Relaxed structures: AlOCl on MoSe2

In the stack, the two sheets are strained by up to about 3% to share a cell.

The stack (Al24Cl24Mo14O24Se28), relaxed in r2SCAN+rVV10:
114
Lattice="11.6593 0 0 2.9678 11.5153 0 0 0 25.781" pbc="T T F"
Se 1.94 0 7.006
Se 7.77 0 7.006
Se 4.863 1.645 7.006
Se 10.693 1.646 7.006
Se 1.956 3.291 7.006
Se 7.786 3.291 7.006
Se 4.878 4.936 7.007
Se 10.708 4.936 7.007
Se 1.971 6.581 7.008
Se 7.8 6.581 7.008
Se 4.894 8.225 7.008
Se 10.723 8.225 7.008
Se 7.815 9.87 7.007
Se 13.644 9.87 7.007
Mo 2.926 1.644 8.657
Mo 8.758 1.643 8.657
Mo 5.85 3.289 8.657
Mo 11.68 3.288 8.658
Mo 2.943 4.934 8.66
Mo 8.773 4.935 8.658
Mo 5.865 6.579 8.661
Mo 11.696 6.579 8.66
Mo 2.958 8.224 8.661
Mo 8.787 8.224 8.661
Mo 5.88 9.869 8.66
Mo 11.709 9.869 8.66
Mo 2.971 11.514 8.658
Mo 8.803 11.514 8.658
Se 1.937 0.002 10.307
Se 7.77 0.004 10.312
Se 4.861 1.645 10.303
Se 10.693 1.647 10.311
Se 1.956 3.29 10.312
Se 7.787 3.289 10.304
Se 4.878 4.933 10.314
Se 10.711 4.933 10.309
Se 1.973 6.58 10.314
Se 7.8 6.579 10.316
Se 4.895 8.227 10.316
Se 10.722 8.225 10.316
Se 7.815 9.874 10.315
Se 13.641 9.872 10.312
Cl 9.662 0.648 13.782
Cl 5.055 1.61 13.792
Cl 12.101 2.569 13.782
Cl 7.488 3.529 13.792
Cl 2.881 4.49 13.782
Cl 9.925 5.449 13.788
Cl 5.319 6.408 13.783
Cl 12.366 7.368 13.784
Cl 7.756 8.326 13.784
Cl 3.147 9.285 13.785
Cl 10.193 10.245 13.783
Cl 5.587 11.205 13.789
Al 3.835 0.649 15.464
Al 10.883 1.61 15.461
Al 6.272 2.569 15.464
Al 1.662 3.529 15.461
Al 8.71 4.489 15.463
Al 4.099 5.448 15.46
Al 11.148 6.408 15.462
Al 6.538 7.367 15.461
Al 13.585 8.326 15.461
Al 8.975 9.286 15.461
Al 4.365 10.246 15.462
Al 11.412 11.205 15.461
O 0.311 0.17 15.896
O 7.359 1.129 15.896
O 2.748 2.089 15.895
O 9.797 3.049 15.896
O 5.185 4.008 15.896
O 12.234 4.968 15.895
O 7.624 5.928 15.897
O 3.013 6.887 15.895
O 10.061 7.847 15.896
O 5.452 8.807 15.897
O 12.499 9.766 15.895
O 7.889 10.726 15.896
O 9.664 0.65 16.675
O 5.053 1.609 16.678
O 12.103 2.569 16.676
O 7.491 3.529 16.677
O 2.88 4.488 16.675
O 9.93 5.448 16.677
O 5.318 6.407 16.675
O 12.367 7.367 16.676
O 7.757 8.327 16.677
O 3.145 9.286 16.675
O 10.194 10.246 16.676
O 5.584 11.206 16.678
Al 6.139 0.17 17.111
Al 1.529 1.13 17.111
Al 8.577 2.089 17.11
Al 3.967 3.049 17.111
Al 11.016 4.009 17.111
Al 6.405 4.968 17.11
Al 1.794 5.927 17.111
Al 8.843 6.887 17.111
Al 4.232 7.847 17.11
Al 11.28 8.806 17.111
Al 6.67 9.766 17.111
Al 13.718 10.726 17.11
Cl 0.311 0.17 18.786
Cl 7.359 1.13 18.786
Cl 2.747 2.089 18.786
Cl 9.797 3.049 18.786
Cl 5.186 4.009 18.786
Cl 12.234 4.968 18.786
Cl 7.624 5.928 18.786
Cl 3.013 6.888 18.786
Cl 10.061 7.847 18.786
Cl 5.452 8.807 18.786
Cl 12.499 9.767 18.786
Cl 7.888 10.726 18.787
